Relaxed structures from a DFT study of one He atom in organosilicate glass (SiCOH) with one methyl group to each Si (modelled as Si22C22O33H66)

They can include metastable forms, forms that only their symmetry keeps from distorting, and reference structures, such as a clean host or a free molecule. Many lattices were held, and may come from another functional. Learned potentials proposed many of the starting structures, and made any amorphous part.

A cell of the film with one added He (22 C, 66 H, 1 He, 33 O and 22 Si atoms), relaxed in r2SCAN+rVV10:
144
Lattice="12.3945 -0.1529 0.0934 -0.1521 12.0076 0.1371 0.0972 0.1353 11.3159" pbc="T T T"
H 4.548 3.778 0.123
H 5.005 2.075 0.262
H 11.825 2.743 0.353
H 11.321 10.907 0.351
C 5.35 11.104 0.421
H 1.122 0.681 0.488
H 6.221 3.347 0.477
Si 0.057 5.258 0.497
H 5.022 10.059 0.465
Si 7.196 11.223 0.509
H 7.59 1.637 0.698
C 5.181 3.074 0.673
C 5.708 6.707 0.735
H 4.661 6.396 0.848
H 2.532 1.591 1.038
H 9.175 3.446 1.047
H 9.762 7.218 0.978
H 8.444 5.055 1.132
C 9.134 8.109 1.085
H 2.438 11.828 1.125
C 1.948 0.68 1.204
O 1.49 5.025 1.238
H 6.337 5.964 1.234
C 0.767 8.753 1.151
H 1.219 9.749 1.175
H 5.822 7.652 1.28
H 4.899 11.64 1.264
H 12.111 8.704 1.532
H 9.726 8.874 1.599
C 8.846 4.233 1.735
O 11.366 5.502 1.74
H 8.298 7.867 1.749
H 1.262 8.139 1.912
O 7.658 10.82 2.023
H 8.039 3.838 2.356
H 3.928 8.882 2.372
Si 4.761 3.172 2.462
O 3.298 3.836 2.661
Si 10.264 4.834 2.74
Si 2.136 4.945 2.716
H 9.14 1.531 2.78
Si 1.294 0.645 2.925
O 2.75 6.384 3.107
O 4.7 1.697 3.157
O 0.486 2.024 3.197
O 0.131 11.403 3.248
O 5.855 4.072 3.264
O 9.972 10.615 3.269
Si 8.444 11.188 3.386
C 3.988 8.897 3.465
C 8.594 0.995 3.562
H 7.571 1.389 3.596
O 10.941 3.595 3.553
H 11.583 8.084 3.635
H 4.974 9.288 3.737
O 1.036 4.527 3.824
O 9.832 5.978 3.806
H 3.226 9.595 3.831
O 2.504 0.47 4.007
Si 3.722 7.203 4.128
Si 12.383 3.143 4.164
Si 11.342 10.499 4.153
O 5.139 6.411 4.266
Si 3.876 1.194 4.485
H 9.085 1.236 4.51
C 11.808 8.746 4.475
Si 5.949 5.045 4.56
H 0.484 8.822 4.604
O 7.673 10.42 4.603
O 7.494 5.364 4.822
O 8.337 7.878 4.798
Si 8.79 6.332 4.999
H 5.117 11.21 5.013
H 11.261 8.363 5.342
O 3.456 2.502 5.365
C 4.936 0.062 5.463
O 3.024 7.253 5.593
O 11.073 11.292 5.567
Si 7.968 9.212 5.653
H 5.836 0.589 5.801
C 12.246 2.733 5.946
O 5.35 4.287 5.864
H 11.498 1.946 6.083
H 0.17 6.234 6.085
H 0.811 2.516 6.226
H 5.648 8.579 6.17
Si 3.978 3.609 6.437
H 11.959 3.605 6.542
O 2.839 4.759 6.536
O 9.268 9.613 6.549
H 4.254 11.701 6.484
C 9.501 6.061 6.674
C 6.521 8.917 6.737
H 8.773 0.63 6.833
H 9.838 5.026 6.795
Si 2.488 6.323 6.824
H 10.348 6.723 6.874
Si 10.29 10.825 6.921
C 0.675 6.532 7.01
H 0.422 7.579 7.213
H 3.753 9.652 7.203
H 6.244 9.812 7.3
H 8.748 6.26 7.445
C 9.508 0.22 7.535
H 6.764 8.144 7.473
H 0.282 5.932 7.838
H 10.164 1.035 7.858
H 2.135 9.735 7.923
O 11.399 10.24 7.955
H 3.747 1.821 8.095
C 4.263 2.787 8.068
C 3.204 9.646 8.148
H 6.401 5.679 8.222
O 3.294 6.777 8.163
H 5.326 2.611 8.252
H 8.808 11.863 8.55
He 6.133 12.01 8.561
H 3.5 10.526 8.729
H 3.875 3.391 8.893
Si 3.543 8.099 9.089
C 6.243 5.488 9.29
H 5.293 4.957 9.382
Si 11.347 9.79 9.519
H 7.041 4.823 9.637
O 5.071 8.07 9.622
O 0.25 9 9.668
O 9.985 8.941 9.76
O 7.665 7.775 10.054
H 0.438 3.6 10.166
H 7.788 1.382 10.291
Si 6.205 7.067 10.251
H 11.123 3.876 10.434
O 2.567 7.994 10.39
H 10.546 11.928 10.404
H 12.313 11.866 10.373
C 11.411 11.287 10.598
Si 8.693 8.826 10.741
O 0.311 6.64 10.791
Si 1.004 8.118 10.807
O 7.982 10.295 10.793
H 5.052 11.666 10.809
C 12.059 3.724 10.983
C 8.078 1.048 11.293
H 9.171 1.078 11.358

A cell of the film (22 C, 66 H, 33 O and 22 Si atoms), relaxed in r2SCAN+rVV10:
143
Lattice="12.3945 -0.1529 0.0934 -0.1521 12.0076 0.1371 0.0972 0.1353 11.3159" pbc="T T T"
H 4.591 3.791 0.143
H 5.029 2.082 0.266
H 11.374 10.899 0.325
C 5.406 11.13 0.328
H 11.776 2.749 0.372
H 5.068 10.089 0.384
H 1.129 0.717 0.485
H 6.256 3.339 0.507
Si 0.046 5.254 0.516
Si 7.25 11.24 0.479
H 7.642 1.654 0.666
C 5.212 3.074 0.69
C 5.747 6.714 0.739
H 4.702 6.403 0.858
H 2.54 1.616 1.048
H 9.784 7.209 0.978
H 9.17 3.453 1.066
C 9.167 8.108 1.079
C 0.823 8.757 1.132
H 1.298 9.743 1.137
H 4.924 11.69 1.138
H 2.447 11.854 1.1
C 1.958 0.702 1.198
O 1.486 5.006 1.24
H 8.449 5.066 1.162
H 6.378 5.978 1.248
H 5.861 7.667 1.271
H 12.171 8.738 1.519
H 9.768 8.869 1.588
H 8.328 7.881 1.744
C 8.848 4.237 1.759
O 11.37 5.503 1.77
H 1.308 8.144 1.898
O 7.668 10.835 2.005
H 3.953 8.851 2.347
H 8.039 3.844 2.379
Si 4.771 3.161 2.474
O 3.292 3.798 2.65
Si 2.142 4.92 2.712
H 9.149 1.538 2.784
Si 10.269 4.825 2.766
Si 1.311 0.633 2.921
O 2.776 6.352 3.095
O 4.727 1.687 3.171
O 0.491 2 3.22
O 9.99 10.623 3.245
O 0.157 11.381 3.23
O 5.84 4.082 3.285
C 3.997 8.88 3.44
Si 8.46 11.19 3.37
C 8.605 0.994 3.562
H 7.581 1.384 3.603
O 10.949 3.575 3.559
H 11.584 8.074 3.593
H 4.98 9.274 3.722
O 1.043 4.51 3.824
O 9.836 5.954 3.847
H 3.232 9.583 3.787
O 2.526 0.449 3.995
Si -0.004 3.281 4.08
Si 3.72 7.195 4.123
Si 11.358 10.487 4.13
O 5.136 6.411 4.312
C 11.805 8.727 4.441
Si 3.89 1.177 4.489
H 9.1 1.228 4.511
Si 5.941 5.038 4.592
H 0.478 8.793 4.58
O 7.696 10.408 4.581
O 8.331 7.861 4.809
O 7.488 5.349 4.854
Si 8.784 6.318 5.028
H 5.117 11.187 5.044
H 11.246 8.34 5.298
O 3.455 2.482 5.367
C 4.941 0.049 5.482
O 11.098 11.274 5.549
O 2.983 7.268 5.57
Si 7.98 9.212 5.646
H 5.843 0.573 5.818
O 5.339 4.269 5.889
C 12.248 2.732 5.959
H 11.491 1.954 6.099
H 0.143 6.242 6.111
H 0.807 2.507 6.245
H 5.652 8.627 6.172
Si 3.948 3.606 6.434
H 11.968 3.611 6.547
O 2.811 4.762 6.475
O 9.288 9.605 6.535
H 4.251 11.702 6.504
C 9.488 6.068 6.71
C 6.532 8.952 6.737
H 8.815 0.623 6.824
H 9.826 5.035 6.847
Si 2.474 6.322 6.8
H 10.333 6.733 6.905
Si 10.319 10.809 6.906
C 0.667 6.54 7.025
H 0.422 7.589 7.23
H 3.781 9.635 7.214
H 6.272 9.859 7.293
C 9.543 0.204 7.527
H 8.733 6.277 7.476
H 6.759 8.18 7.479
H 10.2 1.013 7.861
H 0.286 5.944 7.861
H 2.159 9.704 7.924
O 11.431 10.214 7.934
C 4.164 2.816 8.087
O 3.316 6.745 8.127
H 3.48 1.965 8.179
H 5.184 2.448 8.236
H 6.462 5.642 8.242
C 3.225 9.613 8.155
H 8.835 11.843 8.536
H 3.517 10.486 8.75
H 3.934 3.513 8.897
Si 3.564 8.053 9.074
C 6.33 5.46 9.315
H 5.409 4.886 9.431
Si 11.387 9.771 9.5
O 5.092 8.018 9.605
H 7.164 4.837 9.659
O 0.29 8.981 9.65
O 10.028 8.92 9.751
O 7.689 7.791 10.049
H 0.402 3.59 10.188
H -0.027 11.995 10.246
H 7.879 1.39 10.264
Si 6.246 7.052 10.252
O 2.586 7.927 10.372
H 10.601 11.921 10.377
H 11.094 3.895 10.451
C 11.461 11.273 10.571
Si 8.735 8.826 10.733
H 5.155 11.672 10.688
O 0.3 6.635 10.809
Si 1.03 8.095 10.798
O 8.054 10.308 10.78
C 12.025 3.727 11.003
C 8.146 1.062 11.274
H 9.238 1.091 11.364

A cell of the film with one added He (22 C, 66 H, 1 He, 33 O and 22 Si atoms), relaxed in r2SCAN+rVV10:
144
Lattice="11.8319 -0.1017 0.5703 -0.1065 12.2159 -0.0664 0.5727 -0.072 11.2829" pbc="T T T"
H 1.61 7.694 0.249
H 5.998 5.266 0.282
Si 1.677 0.929 0.404
H 2.575 6.223 0.491
O 5.142 1.814 0.665
H 11.205 1.601 0.843
H 8.284 4.145 0.812
O 1.213 11.622 0.783
O 11.553 5.08 0.866
H 4.714 6.333 0.855
C 1.877 6.917 0.97
C 5.346 5.484 1.134
Si 7.283 11.226 1.142
H 4.7 4.619 1.314
H 9.73 11.453 1.328
O 7.203 9.62 1.379
Si 0.395 5.997 1.543
H 9.009 0.781 1.691
O 2.081 1.804 1.72
Si 8.176 8.353 1.655
H 3.291 9.587 1.68
H 2.398 7.381 1.812
O 0.047 9.479 1.76
C 8.857 11.918 1.797
O 5.988 11.916 1.881
Si 5.591 1.236 2.108
Si 1.113 10.661 2.096
O 7.313 7.158 2.279
C 2.789 10.04 2.541
H 9.774 3.227 2.584
Si 6.324 5.924 2.625
O 6.796 2.123 2.682
O 0.827 4.918 2.681
O 9.32 8.808 2.711
O 11.112 6.887 2.754
H 3.421 10.868 2.885
H 8.933 11.742 2.876
O 4.301 1.304 3.098
Si 2.829 1.995 3.135
O 7.238 4.699 3.152
Si 10.835 8.434 3.168
O 0.472 11.509 3.338
H 2.752 9.305 3.353
O 2.97 3.574 3.47
C 9.385 2.953 3.571
H 5.997 9.819 3.642
Si 7.552 3.19 3.671
H 9.68 1.92 3.776
O 5.357 6.378 3.845
Si 1.88 4.728 3.898
O 2.724 6.104 4.128
O 1.954 1.34 4.319
H 9.886 3.603 4.299
H 7.014 8.628 4.461
C 6.408 9.526 4.612
H 0.256 8.809 4.698
Si 1.001 0.09 4.754
Si 4.118 6.525 4.872
C 11.03 8.663 4.985
H 7.069 10.33 4.954
H 0.263 3.432 5.202
O 4.002 8.095 5.281
H 10.559 9.593 5.319
C 6.876 2.931 5.376
H 5.782 2.956 5.353
C 0.951 4.254 5.417
H 10.572 7.835 5.532
H 10.711 1.242 5.602
O 1.748 11.344 5.674
H 7.173 1.95 5.769
H 0.362 5.103 5.784
Si 5.056 9.23 5.813
H 4.023 1.373 5.939
H 7.22 3.694 6.081
H 4.287 4.411 6.144
O 4.252 10.608 6.056
C 11.338 0.586 6.212
H 1.619 3.929 6.22
H 8.339 7.632 6.242
C 4.354 5.479 6.375
H 9.117 6.045 6.368
H 7.355 6.178 6.394
H 10.62 11.955 6.473
C 8.28 6.654 6.73
Si 3.023 11.457 6.706
H 5.324 5.657 6.85
C 3.71 0.993 6.915
He 1.246 7.722 6.895
H 11.636 1.144 7.106
H 3.583 5.71 7.117
H 7.222 11.591 7.095
O 5.674 8.701 7.22
H 2.934 1.658 7.313
H 9.626 3.358 7.353
H 4.574 1.029 7.585
H 8.447 10.577 7.879
C 7.858 11.496 7.983
H 8.654 0.128 8.065
H 8.258 2.518 8.105
H 1.617 5.54 8.058
H 2.136 9.716 8.204
C 9.264 2.911 8.286
C 2.521 10.734 8.33
H 9.918 2.065 8.524
Si 8.353 6.84 8.565
H 4.428 3.093 8.685
Si 5.79 8.585 8.833
H 1.728 11.329 8.795
O 9.74 7.603 8.948
H 1.869 4.066 8.996
H 3.359 10.71 9.034
C 1.714 5.147 9.074
O 7.133 7.733 9.147
H 3.397 8.038 9.198
H 11.54 9.953 9.244
O 8.293 5.388 9.303
H 4.469 6.638 9.43
H 5.9 3.597 9.53
H 2.602 5.591 9.526
O 5.916 10.069 9.489
Si 6.815 11.424 9.498
O 5.917 0.488 9.614
C 4.366 7.716 9.588
C 4.907 3.154 9.665
Si 9.266 4.123 9.683
O 10.792 4.672 9.867
C 11.023 9.8 10.197
H 10.157 10.471 10.22
H 4.325 3.845 10.286
Si 10.484 8.05 10.327
H 12.325 0.94 10.547
Si 5.016 1.514 10.494
O 11.767 7.065 10.533
H 0.995 2.645 10.567
Si 12.014 5.45 10.576
O 3.545 0.842 10.698
H 4.368 7.896 10.666
O 7.754 11.45 10.827
C 0.793 1.612 10.863
H 11.708 10.079 11.005
H 7.696 3.021 11.274
C 8.734 3.362 11.272
H 9.369 2.494 11.485
O 9.443 7.8 11.559

A cell of the film with one added He (22 C, 66 H, 1 He, 33 O and 22 Si atoms), relaxed in r2SCAN+rVV10:
144
Lattice="11.8319 -0.1017 0.5703 -0.1065 12.2159 -0.0664 0.5727 -0.072 11.2829" pbc="T T T"
H 1.612 7.694 0.272
Si 1.682 0.91 0.389
H 2.572 6.22 0.513
O 5.152 1.842 0.666
H 11.226 1.624 0.76
H 8.296 4.152 0.8
O 11.566 5.074 0.84
H 4.699 6.303 0.834
O 1.184 11.612 0.773
C 1.87 6.911 0.989
C 5.351 5.468 1.105
Si 7.281 11.242 1.152
H 4.725 4.586 1.277
O 7.192 9.64 1.403
H 9.728 11.452 1.362
Si 0.38 5.988 1.533
H 9.018 0.791 1.695
O 2.065 1.789 1.708
Si 8.158 8.366 1.669
H 3.274 9.579 1.668
H 2.382 7.368 1.84
O 0.029 9.467 1.755
C 8.854 11.931 1.815
O 5.983 11.935 1.879
Si 5.588 1.255 2.11
Si 1.095 10.651 2.087
O 7.279 7.175 2.274
H 9.782 3.207 2.536
C 2.775 10.038 2.527
Si 6.315 5.917 2.602
O 6.791 2.135 2.703
O 0.791 4.909 2.679
O 11.082 6.875 2.723
O 9.302 8.804 2.733
H 3.407 10.871 2.861
H 8.915 11.77 2.897
O 4.29 1.313 3.089
Si 2.812 1.989 3.123
O 7.259 4.711 3.119
Si 10.822 8.417 3.164
H 2.745 9.31 3.345
O 0.455 11.498 3.331
C 9.404 2.963 3.534
O 2.939 3.568 3.456
Si 7.575 3.211 3.66
H 6.101 9.837 3.733
H 9.699 1.935 3.765
O 5.331 6.333 3.821
Si 1.849 4.715 3.893
O 2.695 6.089 4.128
H 9.917 3.631 4.237
O 1.944 1.326 4.308
H 6.969 8.493 4.483
Si 0.993 0.076 4.745
H 0.278 8.721 4.683
C 6.454 9.435 4.688
He 6.233 0.146 4.883
Si 4.101 6.491 4.858
C 11.047 8.618 4.982
H 7.184 10.137 5.103
H 0.239 3.409 5.197
O 3.997 8.06 5.269
H 10.614 9.559 5.335
H 5.855 2.94 5.4
C 6.948 3.003 5.391
C 0.923 4.235 5.412
H 10.566 7.8 5.523
H 10.699 1.22 5.601
O 1.745 11.328 5.658
H 7.335 2.083 5.842
H 0.331 5.08 5.782
Si 5.044 9.184 5.833
H 4.014 1.353 5.933
H 7.246 3.839 6.032
O 4.249 10.575 6.026
H 4.269 4.372 6.119
C 11.333 0.57 6.21
H 1.594 3.912 6.214
H 8.357 7.682 6.263
C 4.347 5.439 6.356
H 9.081 6.068 6.37
H 7.324 6.261 6.402
H 10.62 11.937 6.477
C 8.266 6.701 6.741
Si 3.025 11.425 6.685
H 5.324 5.606 6.819
C 3.714 0.959 6.908
H 11.631 1.133 7.101
H 3.587 5.671 7.109
H 7.254 11.608 7.1
H 2.939 1.616 7.321
H 9.615 3.388 7.333
O 5.589 8.659 7.271
H 4.584 0.993 7.571
H 8.465 10.582 7.892
H 1.602 5.675 8.039
C 7.883 11.506 7.991
H 8.688 0.131 8.078
H 8.263 2.535 8.099
H 2.149 9.664 8.165
C 9.268 2.937 8.269
C 2.522 10.686 8.302
H 9.932 2.098 8.502
Si 8.347 6.868 8.576
H 4.386 3.071 8.687
H 1.721 11.269 8.767
H 1.86 4.147 8.89
Si 5.775 8.596 8.878
C 1.705 5.222 9.03
O 9.735 7.628 8.961
H 3.357 10.666 9.01
O 7.132 7.76 9.169
O 8.288 5.409 9.3
H 11.525 9.978 9.259
H 3.402 8.073 9.362
H 5.838 3.624 9.536
H 2.597 5.64 9.5
O 5.917 10.1 9.483
Si 6.832 11.443 9.501
O 5.947 0.518 9.614
H 4.472 6.667 9.565
C 4.858 3.15 9.669
Si 9.268 4.146 9.669
C 4.385 7.748 9.713
O 10.792 4.702 9.847
H 0.546 1.032 9.917
C 11.013 9.826 10.214
H 10.149 10.5 10.242
H 4.253 3.822 10.287
Si 10.472 8.076 10.344
Si 5.022 1.516 10.5
H 1.063 2.633 10.498
Si 12.012 5.478 10.561
O 11.754 7.092 10.556
O 3.576 0.795 10.717
C 0.832 1.609 10.803
H 4.437 7.942 10.787
O 7.765 11.457 10.834
H 11.703 10.101 11.019
H 7.707 3.031 11.26
C 8.745 3.374 11.256
H 9.382 2.505 11.461
H 6.581 5.201 11.535
O 9.426 7.825 11.57

A cell of the film with one added He (22 C, 66 H, 1 He, 33 O and 22 Si atoms), relaxed in r2SCAN+rVV10:
144
Lattice="11.8319 -0.1017 0.5703 -0.1065 12.2159 -0.0664 0.5727 -0.072 11.2829" pbc="T T T"
H 1.642 7.719 0.236
H 6.027 5.252 0.302
Si 1.702 0.924 0.418
H 2.626 6.255 0.454
O 5.193 1.806 0.673
H 11.268 1.701 0.783
O 11.627 5.065 0.783
H 4.776 6.389 0.801
O 1.175 11.64 0.821
H 8.321 4.337 0.851
C 1.915 6.929 0.941
C 5.357 5.519 1.123
Si 7.302 11.21 1.166
H 4.664 4.688 1.297
H 9.751 11.464 1.287
O 7.242 9.61 1.443
Si 0.435 5.982 1.476
H 9.021 0.793 1.614
O 2.103 1.81 1.728
Si 8.213 8.338 1.709
H 3.285 9.637 1.715
H 2.422 7.381 1.798
O 0.057 9.47 1.783
C 8.885 11.937 1.762
O 6.018 11.913 1.912
Si 5.625 1.236 2.124
Si 1.091 10.675 2.132
O 7.361 7.121 2.307
H 9.737 3.435 2.577
O 0.855 4.9 2.615
Si 6.285 5.957 2.647
C 2.778 10.082 2.578
O 6.83 2.124 2.699
O 11.124 6.856 2.663
O 9.346 8.778 2.787
H 8.991 11.804 2.843
H 3.401 10.917 2.924
O 4.328 1.317 3.105
Si 2.848 1.99 3.146
Si 10.876 8.379 3.176
O 7.081 4.703 3.285
H 2.749 9.343 3.386
O 0.429 11.503 3.379
O 2.967 3.568 3.493
H 5.734 9.632 3.529
C 9.381 3.093 3.553
H 9.74 2.069 3.702
Si 7.539 3.202 3.711
O 5.277 6.527 3.781
Si 1.857 4.718 3.876
O 2.679 6.101 4.141
O 1.982 1.305 4.318
H 9.857 3.731 4.307
H 6.961 8.745 4.441
C 6.221 9.547 4.504
H 0.413 8.495 4.636
H 6.746 10.489 4.692
Si 0.977 0.106 4.777
Si 4.08 6.526 4.868
C 11.173 8.486 4.991
He 9.053 11.029 5.072
C 6.966 2.807 5.429
C 0.875 4.244 5.36
O 3.918 8.056 5.399
H 10.834 9.435 5.414
H 5.879 2.672 5.454
H 10.659 7.676 5.515
H 10.673 1.26 5.577
H 12.012 3.334 5.686
H 0.291 5.098 5.721
O 1.674 11.354 5.733
H 7.419 1.87 5.777
Si 4.985 9.23 5.817
H 4.459 4.336 5.932
H 3.918 1.377 6.028
H 7.228 3.591 6.147
O 4.167 10.588 6.109
C 11.337 0.676 6.221
H 1.516 3.898 6.177
H 8.388 7.646 6.24
C 4.417 5.376 6.272
H 9.145 6.049 6.388
H 7.385 6.203 6.381
H 10.648 12.074 6.591
C 8.31 6.671 6.732
H 5.365 5.604 6.769
Si 2.946 11.438 6.769
C 3.64 0.969 7.004
H 11.662 1.322 7.044
H 3.629 5.451 7.027
H 7.244 11.509 7.107
O 5.744 8.749 7.175
H 2.878 1.623 7.446
H 9.561 3.232 7.434
H 4.527 0.99 7.645
H 8.469 10.523 7.923
H 1.637 5.702 7.982
C 7.872 11.44 8.003
H 8.661 0.078 8.074
H 2.044 9.684 8.246
H 8.204 2.459 8.273
C 9.22 2.85 8.403
C 2.446 10.694 8.384
Si 8.354 6.853 8.567
H 9.87 2.013 8.68
H 4.425 3.064 8.707
H 1.833 4.134 8.781
Si 5.788 8.588 8.789
H 1.669 11.294 8.869
C 1.719 5.209 8.957
O 9.725 7.625 8.981
H 3.389 7.99 9.016
O 7.12 7.735 9.139
H 3.294 10.646 9.075
H 11.492 9.988 9.248
O 8.291 5.395 9.292
H 4.479 6.615 9.297
H 2.623 5.576 9.444
C 4.341 7.689 9.459
O 5.883 10.057 9.488
Si 6.815 11.391 9.509
O 5.95 0.481 9.619
H 5.868 3.605 9.58
C 4.887 3.129 9.695
Si 9.27 4.15 9.717
O 10.804 4.703 9.816
H 0.558 1.051 9.952
C 11.006 9.824 10.214
H 4.276 3.795 10.315
Si 10.489 8.068 10.35
H 10.131 10.482 10.263
Si 5.044 1.488 10.515
H 1.128 2.649 10.49
Si 12.04 5.475 10.509
O 11.783 7.089 10.517
H 4.279 7.859 10.536
O 3.595 0.777 10.748
C 0.868 1.64 10.822
O 7.741 11.392 10.846
H 11.708 10.108 11.004
H 7.753 3.122 11.402
C 8.781 3.493 11.365
H 9.442 2.66 11.632
O 9.484 7.806 11.607

A cell of the film with one added He (22 C, 66 H, 1 He, 33 O and 22 Si atoms), relaxed in r2SCAN+rVV10:
144
Lattice="11.8319 -0.1017 0.5703 -0.1065 12.2159 -0.0664 0.5727 -0.072 11.2829" pbc="T T T"
H 5.948 5.18 0.347
H 2.596 6.432 0.32
H 1.574 7.881 0.269
Si 1.708 0.934 0.448
He 4.904 8.437 0.62
O 5.196 1.776 0.689
H 11.273 1.717 0.846
O 11.631 5.149 0.79
O 1.182 11.649 0.85
H 8.312 4.296 0.867
H 4.608 6.159 0.95
C 1.908 7.053 0.9
C 5.314 5.369 1.218
Si 7.32 11.197 1.186
H 4.742 4.462 1.439
O 7.245 9.594 1.429
H 9.77 11.399 1.357
Si 0.479 6.05 1.473
H 9.073 0.746 1.676
Si 8.203 8.311 1.681
O 2.13 1.814 1.753
H 2.461 7.459 1.752
H 3.263 9.663 1.8
C 8.905 11.89 1.816
O 6.037 11.898 1.937
Si 5.64 1.22 2.142
O 7.333 7.082 2.224
Si 1.064 10.703 2.172
O 11.842 9.412 2.393
H 9.776 3.388 2.563
O 0.971 4.942 2.554
O 6.846 2.119 2.7
Si 6.313 5.905 2.666
C 2.733 10.09 2.656
O 11.183 6.88 2.75
O 9.316 8.725 2.787
H 8.984 11.746 2.899
H 3.347 10.914 3.04
O 4.35 1.308 3.133
Si 2.878 1.998 3.17
Si 10.851 8.402 3.214
O 7.174 4.69 3.3
H 2.677 9.334 3.447
O 0.406 11.56 3.399
C 9.429 3.033 3.539
O 3.02 3.577 3.508
H 5.779 9.715 3.506
H 9.779 2.005 3.67
Si 7.59 3.173 3.713
O 5.369 6.498 3.844
Si 1.923 4.751 3.851
O 2.759 6.122 4.137
O 1.998 1.335 4.345
H 9.918 3.659 4.296
H 6.975 8.758 4.391
C 6.267 9.587 4.475
H 0.29 8.698 4.743
H 6.833 10.502 4.686
Si 0.974 0.148 4.799
Si 4.147 6.528 4.9
C 11.062 8.591 5.033
C 0.891 4.297 5.308
C 7.016 2.779 5.431
O 4.002 8.062 5.423
H 10.621 9.529 5.387
H 5.93 2.64 5.452
H 10.716 1.364 5.588
H 12.033 3.387 5.62
H 0.299 5.157 5.642
H 10.579 7.769 5.569
O 1.667 11.385 5.748
H 7.47 1.844 5.782
Si 5.039 9.276 5.796
H 3.962 1.392 6.016
H 4.556 4.348 5.97
H 7.274 3.564 6.148
H 1.504 3.956 6.147
O 4.171 10.61 6.059
C 11.329 0.724 6.228
H 8.302 7.579 6.232
C 4.433 5.379 6.317
H 9.134 6.022 6.392
H 7.37 6.089 6.375
H 10.698 -0.097 6.586
C 8.268 6.604 6.729
Si 2.967 11.458 6.753
H 5.324 5.65 6.892
C 3.675 0.985 6.989
H 3.585 5.399 7.009
H 11.632 1.313 7.101
H 7.252 11.508 7.134
O 5.839 8.868 7.155
H 2.917 1.645 7.428
H 9.583 3.212 7.452
H 4.559 0.997 7.635
H 8.479 10.514 7.935
H 1.602 5.647 7.958
C 7.882 11.429 8.027
H 8.671 0.067 8.108
H 8.229 2.426 8.283
H 2.119 9.694 8.26
C 9.24 2.825 8.418
H 3.541 7.633 8.369
C 2.494 10.717 8.377
Si 8.298 6.804 8.563
H 9.896 1.993 8.697
H 4.433 3.049 8.728
H 1.806 4.107 8.806
Si 5.769 8.595 8.755
C 1.703 5.188 8.947
H 1.705 11.306 8.855
O 9.642 7.634 8.96
O 7.014 7.623 9.123
H 3.345 10.703 9.065
C 4.197 7.766 9.233
H 11.472 9.988 9.185
O 8.287 5.358 9.308
H 2.621 5.565 9.401
O 5.935 10.01 9.547
Si 6.833 11.368 9.539
O 5.938 0.437 9.641
H 5.902 3.564 9.571
H 4.425 6.775 9.639
C 4.915 3.106 9.707
Si 9.273 4.121 9.736
O 10.8 4.687 9.847
H 0.545 1.082 10.002
H 3.648 8.328 9.99
C 10.987 9.827 10.154
H 10.123 10.498 10.212
H 4.329 3.785 10.337
Si 10.46 8.074 10.298
O 11.764 7.103 10.433
Si 5.048 1.465 10.53
Si 12.035 5.493 10.5
H 1.126 2.672 10.551
O 3.586 0.781 10.759
C 0.866 1.661 10.875
H 11.699 10.1 10.941
O 7.769 11.411 10.87
H 7.749 3.085 11.406
C 8.777 3.455 11.377
H 9.436 2.621 11.643
O 9.5 7.807 11.586
